Relaxed point defects in SnMgIn14O24 (P-1)

Each is one defect in a periodic cell, named by the atoms that it adds and removes. Nearby atoms may have rearranged, and its site needn't be the most stable one. Unless it was free, the lattice is the bulk crystal's, which may come from another functional.

One O vacancy (In28Mg2O47Sn2, charge +2), loosely relaxed in r2SCAN:
79
Lattice="5.8296 -4.1115 7.163 5.8361 8.2593 0.0152 -5.8217 4.1334 7.1692" pbc="T T T"
O 1.923 2.855 1.721
In 7.077 6.961 1.791
O 3.883 4.901 1.891
In 1.689 5.048 1.991
O 4.979 7.531 1.972
O 2.022 0.094 3.256
O -0.581 1.876 3.309
O 2.252 6.538 3.477
Sn 1.473 2.067 3.59
O 6.565 5.911 3.643
In 4.419 6.223 3.57
In 4.189 0.144 3.801
O 3.543 2.29 3.85
O 0.903 4.052 4.085
O 6.73 3.412 5.229
O 3.825 4.898 5.186
In 7.1 7.345 5.182
O -2.042 3.414 5.265
In 1.769 5.528 5.268
O 4.876 7.513 5.323
In 4.562 -2.816 5.396
O 5.413 0.922 5.44
In -1.262 1.374 5.403
In 7.497 1.375 5.442
O 3.349 -0.975 5.514
O 1.001 1.312 5.483
O 0.437 7.22 5.51
O 2.485 9.16 5.5
In 4.644 2.974 5.621
In 1.656 11.226 5.661
O 9.391 4.295 6.848
In -4.162 6.041 6.929
In 4.607 5.99 6.944
O -1.958 6.185 6.911
O 6.781 6.213 6.924
O 3.374 1.896 7.11
O 0.415 10.143 7.136
O 5.425 -1.886 7.226
In 4.419 0 7.168
Mg -1.686 4.113 7.244
Mg 7.307 4.147 7.171
O 2.364 6.133 7.218
In 1.437 8.241 7.184
O 7.806 2.085 7.429
O -0.812 2.21 7.422
In 9.983 2.288 7.409
In 1.323 1.983 7.463
O -3.639 4.012 7.51
O 5.204 3.99 7.487
In 9.982 5.322 8.706
O 4.804 6.955 8.85
O 2.534 9.256 8.79
O 3.351 -0.882 8.871
O 5.436 0.996 8.865
In 4.216 2.854 8.93
In 1.242 5.34 8.887
In -1.633 6.941 8.921
In 7.106 6.878 8.937
O 0.468 7.364 8.925
O 1.978 3.385 8.974
O -0.83 4.855 9.02
O 0.934 0.712 9.104
O 7.883 4.879 9.119
In -1.241 0.934 9.167
O 4.931 4.233 10.431
In 4.529 -0.105 10.537
O 2.353 5.983 10.52
In 1.694 8.17 10.567
O -0.695 2.402 10.678
O 3.589 1.81 10.76
In 1.447 2.089 10.76
Sn 4.401 6.221 10.778
In 7.112 4.302 10.971
O 6.442 6.437 11.048
O 3.853 8.204 11.078
In 4.162 3.248 12.323
O 0.867 0.78 12.369
O 1.975 3.395 12.439
O 3.934 5.451 12.657

One O vacancy (In28Mg2O47Sn2, charge +1, atomic moments summing to 0.6 μB), relaxed in r2SCAN:
79
Lattice="5.8296 -4.1115 7.163 5.8361 8.2593 0.0152 -5.8217 4.1334 7.1692" pbc="T T T"
O 1.926 2.845 1.709
In 7.076 6.963 1.792
O 3.876 4.899 1.894
In 1.683 5.045 2.009
O 4.968 7.518 1.979
O 2.024 0.089 3.251
O -0.591 1.854 3.301
O 2.226 6.498 3.538
Sn 1.469 2.061 3.584
O 6.555 5.91 3.646
In 4.396 6.211 3.59
In 4.194 0.143 3.793
O 3.541 2.286 3.849
In 1.284 8.394 3.822
O 0.892 4.03 4.021
O 6.73 3.41 5.232
O 3.815 4.893 5.201
In 7.097 7.349 5.183
O -2.045 3.413 5.254
O 4.882 7.513 5.32
In 4.562 -2.82 5.392
O 5.412 0.921 5.438
In -1.259 1.374 5.403
In 7.494 1.374 5.433
In 1.703 5.44 5.359
O 3.349 -0.98 5.508
O 0.999 1.306 5.479
O 0.434 7.235 5.528
O 2.49 9.17 5.492
In -4.172 2.968 5.642
In 4.633 2.977 5.627
O 9.39 4.29 6.848
In -4.159 6.038 6.926
In 4.612 5.997 6.944
O -1.962 6.188 6.913
O 6.791 6.209 6.925
O 3.372 1.897 7.111
O 0.415 10.153 7.134
O 5.422 -1.89 7.223
In 4.409 0.002 7.164
Mg -1.654 4.122 7.228
Mg 7.305 4.143 7.175
O 2.429 6.227 7.238
In 1.451 8.252 7.183
In 1.307 2.108 7.43
O 7.804 2.079 7.434
O -0.846 2.2 7.419
In 9.98 2.278 7.413
O -3.623 4.01 7.507
O 5.212 3.992 7.494
In 9.978 5.313 8.707
O 5.432 0.998 8.848
In 1.253 5.34 8.818
O 2.532 9.268 8.803
O 3.354 -0.89 8.871
In 4.216 2.853 8.932
In -1.631 6.936 8.922
In 7.109 6.893 8.938
O 4.826 6.962 8.858
O 0.462 7.371 8.923
O 2.01 3.395 9.024
O -0.83 4.856 9.027
O 0.947 0.744 9.058
O 7.878 4.874 9.128
In -1.235 0.935 9.158
O 4.932 4.232 10.433
In 4.542 -0.109 10.534
O 2.344 5.983 10.502
In 1.685 8.167 10.562
O -0.69 2.397 10.679
O 3.603 1.8 10.77
In 1.457 2.086 10.75
Sn 4.397 6.219 10.772
O 6.442 6.437 11.048
O 3.849 8.203 11.077
In 4.171 3.242 12.326
O 0.868 0.779 12.363
O 1.978 3.394 12.44
O 3.928 5.454 12.654

One Mg vacancy (In28MgO48Sn2, charge -2), loosely relaxed in r2SCAN:
79
Lattice="5.8296 -4.1115 7.163 5.8361 8.2593 0.0152 -5.8217 4.1334 7.1692" pbc="T T T"
O 1.913 2.83 1.727
In 7.087 6.971 1.788
O 3.867 4.892 1.924
In 1.678 5.017 2.011
O 4.94 7.497 1.97
O -0.56 1.813 3.24
O 2.031 0.082 3.265
O 2.215 6.499 3.532
Sn 1.461 2.072 3.584
In 4.379 6.201 3.592
O 6.543 5.903 3.652
In 4.186 0.143 3.834
In 1.281 8.396 3.837
O 3.483 2.33 3.927
O 0.891 4.062 3.903
O -2.184 3.252 4.977
O 6.712 3.409 5.22
O 3.819 4.905 5.214
In 7.082 7.385 5.172
O 4.892 7.511 5.259
O 1.009 1.313 5.44
In -1.288 1.381 5.378
In 7.469 1.371 5.382
In 1.672 5.43 5.396
O 3.334 -0.992 5.521
O 5.386 0.944 5.5
O 0.431 7.249 5.508
O 2.461 9.136 5.487
In -4.133 2.988 5.675
In 4.59 2.984 5.664
O 0.897 4.235 6.845
O 9.385 4.283 6.84
In -4.097 6.025 6.93
In 4.619 6.046 6.93
O 6.792 6.224 6.923
O -2.04 6.516 6.97
O 3.319 1.904 7.131
O 0.383 10.125 7.125
O 5.432 -1.873 7.201
In 4.376 0.015 7.166
Mg 7.294 4.146 7.173
O 2.554 6.411 7.227
In 1.468 8.267 7.177
O -0.859 1.758 7.368
O 7.796 2.067 7.424
In 9.97 2.244 7.416
In 1.197 2.252 7.406
O -3.797 4.041 7.493
O 5.204 4.008 7.507
In 1.234 5.288 8.661
In 9.997 5.307 8.684
O 3.365 -0.912 8.832
O 5.418 1.024 8.811
O 2.506 9.286 8.845
In 4.169 2.855 8.943
O 4.873 6.941 8.883
O 0.476 7.399 8.866
In -1.611 6.895 8.958
In 7.119 6.92 8.966
O 0.995 0.751 9.107
O 7.876 4.881 9.127
In -1.238 0.904 9.173
O 2.07 3.377 9.161
O -0.714 5.026 9.363
O 4.935 4.234 10.427
O 2.343 5.992 10.443
In 4.564 -0.113 10.498
In 1.655 8.14 10.517
O -0.719 2.372 10.694
O 3.649 1.793 10.807
In 1.465 2.082 10.751
Sn 4.383 6.212 10.758
O 6.424 6.432 11.073
O 3.831 8.19 11.089
O 0.86 0.787 12.342
In 4.168 3.261 12.329
O 1.935 3.415 12.393
In -1.238 1.31 12.557
O 3.894 5.483 12.633

One Mg vacancy (In28MgO48Sn2, charge -1, atomic moments summing to 0.8 μB), relaxed in r2SCAN:
79
Lattice="5.8296 -4.1115 7.163 5.8361 8.2593 0.0152 -5.8217 4.1334 7.1692" pbc="T T T"
O 1.916 2.83 1.723
In 7.088 6.965 1.803
O 3.871 4.894 1.917
In 1.677 5.022 2.009
O 4.954 7.5 1.969
O -0.563 1.818 3.245
O 2.031 0.083 3.256
O 2.215 6.5 3.527
Sn 1.461 2.072 3.584
In 4.379 6.201 3.592
O 6.543 5.902 3.657
In 4.188 0.146 3.84
In 1.28 8.392 3.826
O 3.486 2.325 3.922
O 0.891 4.061 3.912
O -2.168 3.261 4.999
O 6.711 3.411 5.222
O 3.805 4.902 5.215
In 7.081 7.38 5.176
O 4.888 7.508 5.266
In 4.57 -2.821 5.392
O 1.007 1.313 5.445
In -1.281 1.373 5.373
In 7.473 1.377 5.394
In 1.671 5.437 5.382
O 3.332 -0.989 5.52
O 5.393 0.939 5.498
O 0.431 7.25 5.513
O 2.464 9.136 5.484
In -4.133 2.975 5.638
In 4.598 2.984 5.658
O 9.384 4.283 6.842
O 0.868 4.236 6.86
In 4.616 6.038 6.93
In -4.119 6.053 6.925
O 6.789 6.222 6.922
O -2.042 6.487 6.965
O 3.324 1.909 7.127
O 0.407 10.157 7.122
O 5.428 -1.878 7.204
In 4.376 0.016 7.166
Mg 7.293 4.145 7.174
O 2.531 6.381 7.23
In 1.468 8.268 7.177
O -0.857 1.785 7.373
O 7.799 2.069 7.425
In 1.218 2.225 7.412
In 9.972 2.253 7.416
O -3.762 4.04 7.478
O 5.203 4.008 7.505
In 1.235 5.302 8.697
In 9.99 5.307 8.689
O 3.359 -0.908 8.834
O 5.419 1.021 8.812
O 2.506 9.286 8.84
In 4.181 2.853 8.941
O 4.862 6.946 8.879
O 0.473 7.4 8.869
In -1.617 6.903 8.964
In 7.114 6.914 8.953
O 0.984 0.753 9.103
O 2.066 3.379 9.144
O 7.877 4.88 9.124
In -1.243 0.904 9.183
O -0.73 5.015 9.339
O 4.934 4.232 10.427
In 4.563 -0.115 10.492
O 2.34 5.991 10.455
In 1.656 8.143 10.526
O -0.709 2.375 10.698
O 3.639 1.79 10.803
In 1.465 2.082 10.751
Sn 4.383 6.212 10.758
O 6.425 6.432 11.061
O 3.831 8.191 11.09
In 4.173 3.259 12.319
O 0.863 0.785 12.359
O 1.947 3.413 12.398
O 3.904 5.477 12.638

One Sn vacancy (In28Mg2O48Sn, charge -4), relaxed in r2SCAN:
79
Lattice="5.8296 -4.1115 7.163 5.8361 8.2593 0.0152 -5.8217 4.1334 7.1692" pbc="T T T"
O 2.032 3.031 1.444
In 4.109 2.767 1.791
In 7.12 6.984 1.814
O 3.93 4.938 1.907
O 5.001 7.518 1.958
In 1.659 4.981 2.063
O 2.164 -0.197 3.289
O -0.97 1.813 3.352
In -1.21 3.928 3.366
O 2.275 6.583 3.523
In 4.38 6.201 3.593
O 6.484 5.819 3.663
In 4.134 0.214 3.806
O 3.894 2.33 3.82
In 1.324 8.429 3.828
O 0.761 4.34 3.883
In 1.265 -0.839 5.109
O 3.759 4.884 5.229
O 6.774 3.386 5.261
O -2.038 3.458 5.278
O 4.83 7.463 5.28
In 4.56 -2.793 5.415
In -1.186 1.375 5.381
In 1.64 5.418 5.373
O 5.456 0.868 5.521
In 7.5 1.349 5.467
O 0.446 7.317 5.51
O 2.504 9.198 5.505
O 3.361 -1.001 5.583
In 4.627 2.971 5.621
O 0.891 1.11 5.729
In -4.091 2.988 5.658
O 0.659 4.261 6.841
O 9.384 4.28 6.855
In 4.604 6.026 6.9
O -1.883 6.16 6.863
O 6.775 6.203 6.881
In -4.121 6.031 6.953
O 3.337 1.952 7.094
O 0.434 10.18 7.126
O 5.416 -1.921 7.241
In 4.377 0.016 7.168
Mg -1.449 4.138 7.171
Mg 7.295 4.145 7.175
O 2.504 6.356 7.231
In 1.469 8.268 7.178
In 1.223 2.245 7.389
O -1.014 2.116 7.477
O 7.815 2.088 7.469
In 9.985 2.265 7.451
O -3.557 4.015 7.5
O 5.206 4.01 7.496
In 1.193 5.288 8.683
In 9.963 5.319 8.73
O 3.298 -0.837 8.814
O 5.392 1.032 8.752
O 2.492 9.218 8.846
In 4.193 2.824 8.92
In 7.09 6.941 8.883
O 4.84 6.963 8.866
O 0.434 7.337 8.852
O 0.916 0.777 9.092
O 2.059 3.389 9.125
O -0.86 4.818 9.064
O 7.816 4.904 9.089
In -1.262 0.969 9.198
O 4.931 4.232 10.421
O 2.331 5.97 10.461
In 1.614 8.106 10.528
O -0.686 2.407 10.738
O 3.618 1.758 10.766
In 1.466 2.082 10.752
Sn 4.384 6.212 10.76
O 6.437 6.454 11.059
O 3.837 8.191 11.099
In 4.193 3.196 12.306
O 0.873 0.775 12.38
O 2.015 3.387 12.413
O 3.928 5.462 12.653

One Sn vacancy (In28Mg2O48Sn, charge -3, atomic moments summing to 0.9 μB), loosely relaxed in r2SCAN:
79
Lattice="5.8296 -4.1115 7.163 5.8361 8.2593 0.0152 -5.8217 4.1334 7.1692" pbc="T T T"
O 2.022 2.998 1.484
In 4.117 2.766 1.786
In 7.118 6.986 1.811
O 3.924 4.93 1.904
O 4.992 7.513 1.96
In 1.669 4.978 2.055
O 2.136 -0.158 3.287
O -0.931 1.822 3.342
In -1.204 3.949 3.365
O 2.262 6.565 3.524
In 4.38 6.201 3.594
O 6.497 5.837 3.664
In 4.127 0.193 3.807
O 3.853 2.32 3.83
In 1.317 8.421 3.826
O 0.788 4.3 3.885
In 1.255 -0.836 5.118
O 3.768 4.889 5.227
O -2.042 3.445 5.261
O 6.76 3.387 5.255
O 4.836 7.472 5.283
In 4.56 -2.8 5.41
In -1.193 1.377 5.386
In 1.642 5.416 5.377
O 5.438 0.88 5.5
In 7.496 1.351 5.455
O 0.445 7.308 5.513
O 2.504 9.196 5.499
O 3.355 -1 5.571
In 4.621 2.977 5.63
O 0.901 1.143 5.69
In -4.103 2.985 5.656
O 0.651 4.268 6.846
O 9.385 4.278 6.851
In 4.605 6.027 6.906
O -1.895 6.169 6.873
O 6.778 6.207 6.888
In -4.126 6.03 6.96
O 3.343 1.942 7.103
O 0.432 10.179 7.128
O 5.411 -1.911 7.232
In 4.376 0.015 7.167
Mg -1.449 4.138 7.171
Mg 7.295 4.145 7.175
O 2.507 6.357 7.229
In 1.468 8.267 7.179
In 1.228 2.246 7.382
In 9.985 2.263 7.444
O -1.003 2.107 7.468
O 7.812 2.083 7.462
O -3.549 4.008 7.495
O 5.205 4.012 7.499
In 1.206 5.292 8.685
In 9.968 5.313 8.72
O 3.315 -0.848 8.835
O 5.399 1.031 8.763
O 2.494 9.227 8.843
In 4.194 2.831 8.925
In 7.094 6.939 8.894
O 4.841 6.964 8.867
O 0.434 7.339 8.858
O 0.925 0.779 9.083
O 2.059 3.387 9.123
O -0.856 4.831 9.081
O 7.83 4.903 9.095
In -1.259 0.956 9.191
O 4.934 4.233 10.423
O 2.33 5.971 10.464
In 1.622 8.115 10.53
O -0.69 2.402 10.73
O 3.622 1.763 10.774
In 1.466 2.082 10.752
Sn 4.385 6.212 10.759
O 6.438 6.453 11.056
O 3.835 8.191 11.097
In 4.192 3.209 12.314
O 0.873 0.778 12.382
O 2.007 3.385 12.42
O 3.927 5.46 12.652

One In vacancy (In27Mg2O48Sn2, charge -3), loosely relaxed in r2SCAN:
79
Lattice="5.8296 -4.1115 7.163 5.8361 8.2593 0.0152 -5.8217 4.1334 7.1692" pbc="T T T"
O 1.943 2.856 1.693
O 3.866 4.891 1.893
In 7.102 6.977 1.854
In 1.678 5.035 2.018
O 4.955 7.529 1.955
O 2.102 0.218 3.033
O -0.597 1.852 3.257
In -1.247 3.982 3.36
O 6.453 5.8 3.481
O 2.209 6.487 3.542
Sn 1.464 2.036 3.597
In 4.431 6.242 3.635
In 4.082 0.106 3.848
In 1.308 8.392 3.844
O 3.532 2.33 3.898
O 0.913 4.073 3.896
O -2.013 3.388 5.217
O 6.73 3.387 5.236
O 3.79 4.856 5.215
O 4.574 7.515 5.308
In 4.518 -2.776 5.401
In -1.207 1.309 5.396
In 7.48 1.367 5.418
In 1.698 5.413 5.41
O 3.423 -0.99 5.534
O 5.414 0.935 5.462
O 0.94 1.539 5.46
O 0.438 7.261 5.536
O 2.457 9.23 5.481
In -4.135 2.974 5.643
In 4.622 2.972 5.657
O 9.396 4.27 6.848
O 0.627 4.307 6.858
In 4.706 6.076 6.859
O -1.95 6.2 6.933
In -4.132 5.987 6.97
O 6.782 6.145 6.996
In 4.329 -0.009 7.141
O 3.33 1.922 7.134
O 0.42 10.158 7.141
Mg -1.452 4.117 7.19
Mg 7.296 4.187 7.162
O 2.538 6.335 7.245
In 1.514 8.262 7.183
O 5.451 -1.906 7.263
O -0.948 2.073 7.443
O 7.806 2.072 7.433
In 1.233 2.256 7.386
In 9.989 2.267 7.436
O -3.542 3.962 7.466
O 5.195 3.977 7.512
In 1.232 5.303 8.702
In 9.978 5.312 8.704
O 5.409 1.001 8.807
O 2.545 9.247 8.812
O 3.351 -0.891 8.894
In 4.191 2.843 8.94
In 7.102 6.904 8.873
O 4.817 6.972 8.885
O 0.454 7.337 8.86
In -1.637 6.907 8.978
O 0.972 0.771 9.06
O 2.058 3.389 9.137
In -1.226 0.909 9.173
O -0.86 4.873 9.161
O 7.912 4.855 9.166
O 4.937 4.224 10.449
O 2.33 5.977 10.474
In 1.644 8.166 10.542
O -0.678 2.378 10.669
O 3.636 1.779 10.812
In 1.46 2.078 10.755
Sn 4.384 6.217 10.756
O 6.432 6.447 11.041
O 3.833 8.188 11.106
O 0.86 0.778 12.377
In 4.181 3.238 12.351
O 1.988 3.38 12.465
O 3.918 5.454 12.653

One In vacancy (In27Mg2O48Sn2, charge -2, atomic moments summing to 0.8 μB), loosely relaxed in r2SCAN:
79
Lattice="5.8296 -4.1115 7.163 5.8361 8.2593 0.0152 -5.8217 4.1334 7.1692" pbc="T T T"
O 1.933 2.846 1.698
O 3.862 4.887 1.898
In 7.096 6.974 1.856
In 1.682 5.029 2.02
O 4.941 7.532 1.961
O 2.086 0.201 3.069
O -0.609 1.851 3.26
In -1.245 3.995 3.371
O 6.446 5.78 3.469
O 2.218 6.507 3.538
Sn 1.453 2.041 3.6
In 4.431 6.242 3.636
In 1.3 8.395 3.835
In 4.064 0.097 3.858
O 3.521 2.329 3.897
O 0.909 4.08 3.886
O -2.015 3.387 5.221
O 6.737 3.38 5.232
O 3.767 4.864 5.222
O 4.673 7.496 5.345
In 4.536 -2.79 5.402
In -1.201 1.313 5.409
In 7.479 1.349 5.399
In 1.661 5.42 5.403
O 5.4 0.932 5.453
O 0.939 1.554 5.466
O 0.43 7.27 5.525
O 2.472 9.21 5.469
O 3.385 -1.015 5.579
In 4.626 2.982 5.633
In -4.122 2.972 5.659
O 9.397 4.255 6.84
O 0.614 4.318 6.857
In 4.605 6.076 6.876
O -1.956 6.197 6.933
In -4.132 5.983 6.966
O 6.817 6.103 6.998
In 4.357 0.004 7.145
O 3.359 1.959 7.129
Mg 7.343 4.082 7.148
O 0.423 10.161 7.138
Mg -1.458 4.119 7.193
O 2.504 6.347 7.247
In 1.487 8.269 7.182
O 5.451 -1.909 7.26
O 7.809 2.043 7.421
O -0.942 2.081 7.449
In 9.998 2.244 7.437
In 1.24 2.286 7.381
O -3.544 3.963 7.482
O 5.244 4.052 7.499
In 1.203 5.299 8.706
In 9.983 5.314 8.692
O 5.41 1.022 8.806
O 2.548 9.237 8.805
O 3.356 -0.883 8.887
In 4.203 2.867 8.935
O 4.89 6.955 8.856
O 0.445 7.333 8.862
In -1.643 6.902 8.976
In 7.127 6.949 8.978
O 0.975 0.785 9.054
O 2.064 3.397 9.132
O 7.867 4.887 9.118
In -1.226 0.924 9.17
O -0.88 4.864 9.169
O 4.941 4.229 10.432
O 2.339 5.975 10.459
In 1.648 8.149 10.524
O -0.694 2.38 10.689
O 3.632 1.789 10.802
In 1.457 2.092 10.758
Sn 4.387 6.211 10.75
O 6.436 6.445 11.06
O 3.85 8.181 11.084
O 0.869 0.771 12.371
In 4.176 3.233 12.35
O 1.982 3.378 12.462
O 3.92 5.45 12.642

One interstitial O atom (In28Mg2O49Sn2, charge -2), loosely relaxed in r2SCAN:
81
Lattice="5.8296 -4.1115 7.163 5.8361 8.2593 0.0152 -5.8217 4.1334 7.1692" pbc="T T T"
O 1.907 2.808 1.73
O 3.763 4.91 1.679
In 4.224 2.841 1.901
In 1.641 5.027 1.993
O 4.939 7.455 1.995
O 1.937 0.089 3.219
O -0.66 1.831 3.298
O 2.236 6.455 3.521
Sn 1.378 2.048 3.592
O 5.162 3.791 3.565
In 4.447 5.891 3.57
O 6.659 5.979 3.653
In 4.116 0.158 3.82
O 0.834 4.049 3.907
O 3.306 2.146 4.043
O -2.061 3.388 5.218
In 7.05 7.365 5.172
O 4.851 7.451 5.259
In 4.53 -2.817 5.381
O 5.399 0.941 5.447
In -1.306 1.311 5.406
In 7.483 1.392 5.428
O 6.971 3.429 5.366
O 3.637 4.887 5.352
In 1.615 5.427 5.395
O 0.406 7.258 5.44
O 2.454 9.183 5.409
O 3.311 -0.978 5.528
O 0.896 1.285 5.493
In 4.697 3.048 5.504
In -4.166 2.987 5.616
O 0.584 4.264 6.826
O 9.41 4.309 6.872
In 4.581 6.011 6.929
O -1.982 6.222 6.935
O 6.769 6.245 6.941
In -4.135 6.031 6.958
In 4.358 0.044 7.148
O 3.308 1.93 7.101
In 1.477 8.277 7.101
O 0.406 10.198 7.076
O 5.415 -1.872 7.22
Mg -1.487 4.156 7.188
Mg 7.306 4.154 7.196
O 2.521 6.382 7.21
O -0.989 2.054 7.428
In 1.211 2.257 7.386
In 9.948 2.285 7.391
O 7.745 2.095 7.453
O -3.568 3.994 7.482
O 5.221 3.999 7.481
In 1.207 5.313 8.646
O 0.464 7.281 8.576
In 9.98 5.283 8.718
O 5.375 1.016 8.821
O 2.461 9.24 8.803
O 3.335 -0.898 8.864
In 4.16 2.867 8.892
In 7.083 6.934 8.944
O 4.833 6.969 8.861
In 1.25 11.092 8.941
O 0.921 0.787 9.06
O 2.02 3.399 9.107
O -0.908 4.885 9.143
O 7.864 4.895 9.115
In 4.532 9.175 9.196
O 4.892 4.238 10.4
O 2.286 5.975 10.429
In 4.521 -0.104 10.52
In 1.448 8.091 10.497
In 1.426 2.118 10.745
O -0.737 2.398 10.7
Sn 4.335 6.224 10.738
O 3.588 1.796 10.789
In 7.092 4.238 10.931
O 6.408 6.436 11.035
O 3.818 8.195 11.074
In 4.146 3.247 12.346
O 0.855 0.795 12.365
O 1.954 3.404 12.45
O 3.904 5.463 12.626

One interstitial O atom (In28Mg2O49Sn2, charge -1, atomic moments summing to 0.9 μB), loosely relaxed in r2SCAN:
81
Lattice="5.8296 -4.1115 7.163 5.8361 8.2593 0.0152 -5.8217 4.1334 7.1692" pbc="T T T"
O 1.902 2.824 1.707
O 3.81 4.881 1.799
In 4.214 2.796 1.866
In 1.644 5.031 2.001
O 4.938 7.455 1.988
O 1.952 0.097 3.222
O -0.657 1.827 3.286
O 2.233 6.465 3.518
Sn 1.379 2.054 3.573
In 4.452 5.969 3.611
O 6.663 5.974 3.643
O 5.29 3.761 3.689
In 4.121 0.15 3.814
O 0.838 4.049 3.901
O 3.339 2.203 3.96
O -2.06 3.39 5.213
In 7.059 7.374 5.176
O 6.872 3.435 5.323
O 3.643 4.892 5.332
O 4.861 7.46 5.269
In 4.53 -2.822 5.383
O 5.379 0.95 5.45
In -1.301 1.323 5.397
In 7.465 1.365 5.402
In 1.606 5.431 5.39
O 0.402 7.261 5.447
O 2.458 9.182 5.41
O 3.314 -0.975 5.523
O 0.916 1.301 5.478
In -4.162 2.985 5.613
In 4.584 3.005 5.59
O 0.587 4.273 6.827
O 9.383 4.29 6.856
In -4.144 6.024 6.945
In 4.574 6.016 6.939
O -1.982 6.225 6.934
O 6.762 6.234 6.936
O 3.295 1.915 7.11
In 1.468 8.278 7.096
O 0.401 10.194 7.081
O 5.405 -1.889 7.219
In 4.357 0.023 7.158
Mg -1.485 4.15 7.174
Mg 7.284 4.17 7.212
O 2.508 6.385 7.215
O -0.983 2.058 7.417
O 7.771 2.08 7.423
In 1.201 2.263 7.387
In 9.956 2.267 7.404
O -3.564 3.998 7.476
O 5.201 3.991 7.487
In 1.208 5.315 8.649
O 0.453 7.309 8.623
In 9.967 5.278 8.71
O 5.382 1.02 8.812
O 2.482 9.258 8.774
O 3.333 -0.902 8.864
In 4.152 2.861 8.914
In 7.081 6.934 8.944
O 4.828 6.968 8.866
In 1.256 11.107 8.933
O 0.924 0.784 9.051
O 2.019 3.402 9.111
O -0.897 4.879 9.141
O 7.853 4.891 9.11
In 4.551 9.179 9.183
O 4.889 4.237 10.407
O 2.28 5.987 10.443
In 1.565 8.122 10.448
In 4.52 -0.108 10.516
In 1.425 2.102 10.74
O -0.739 2.39 10.698
Sn 4.344 6.219 10.745
O 3.588 1.79 10.789
In 7.091 4.247 10.935
O 6.405 6.438 11.037
O 3.802 8.194 11.071
In 4.143 3.242 12.34
O 0.847 0.786 12.361
O 1.946 3.394 12.442
O 3.887 5.46 12.63

One interstitial Mg atom (In28Mg3O48Sn2, charge +2), loosely relaxed in r2SCAN:
81
Lattice="5.8296 -4.1115 7.163 5.8361 8.2593 0.0152 -5.8217 4.1334 7.1692" pbc="T T T"
O 1.951 2.79 1.702
In 6.868 6.99 1.795
O 3.868 4.88 1.902
In 1.672 5.028 2.018
O 4.854 7.503 1.997
O 2.115 0.027 3.187
O -0.562 1.805 3.277
O 2.201 6.492 3.549
Sn 1.478 2.051 3.584
O 6.504 5.899 3.64
In 4.338 6.179 3.623
In 1.282 8.385 3.837
O 3.535 2.303 3.907
O 0.923 4.029 3.925
In 4.255 0.25 4.006
O -2.026 3.381 5.169
O 6.717 3.411 5.227
O 3.778 4.883 5.234
In 7.094 7.335 5.183
O 4.892 7.501 5.305
In 4.539 -2.828 5.385
In -1.262 1.34 5.386
In 7.496 1.38 5.418
In 1.683 5.456 5.394
O 3.353 -0.976 5.544
O 0.987 1.291 5.469
O 0.419 7.271 5.547
O 2.49 9.19 5.504
O 5.429 0.954 5.569
In -4.143 2.967 5.632
In 4.624 3.004 5.693
Mg -1.301 4.387 6.729
O 0.677 4.297 6.826
O 9.376 4.282 6.836
In -4.147 6.034 6.927
In 4.617 5.994 6.931
O 6.795 6.203 6.923
O -1.968 6.252 6.893
O 3.321 1.91 7.127
O 0.396 10.19 7.137
O 5.421 -1.905 7.218
In 4.377 0.009 7.22
Mg 7.287 4.131 7.191
O 2.528 6.4 7.246
In 1.469 8.287 7.191
O 7.785 2.064 7.437
In 1.246 2.256 7.404
In 9.928 2.26 7.41
O -0.968 2.109 7.492
O -3.46 3.938 7.54
O 5.203 3.996 7.526
In 1.258 5.309 8.7
In 9.955 5.311 8.692
O 5.421 1.014 8.834
Mg -2.094 3.143 8.831
O 3.362 -0.912 8.887
O 4.875 6.846 8.883
In -1.635 6.922 8.943
In 7.134 6.866 8.948
O 0.469 7.355 8.899
O 2.595 9.449 8.865
O 0.967 0.733 9.044
In 4.18 2.843 8.953
O 2.023 3.384 9.131
O -0.945 4.817 9.113
O 7.874 4.86 9.137
In 4.676 8.921 9.178
O 4.935 4.206 10.441
In 4.59 -0.125 10.486
O -0.838 2.414 10.549
O 2.328 5.982 10.469
In 1.668 8.158 10.553
In 1.443 2.077 10.737
O 3.611 1.759 10.807
Sn 4.382 6.162 10.786
O 6.432 6.43 11.071
O 3.851 8.159 11.076
In 4.156 3.265 12.298
O 0.857 0.781 12.376
O 1.941 3.387 12.423
O 3.905 5.442 12.66
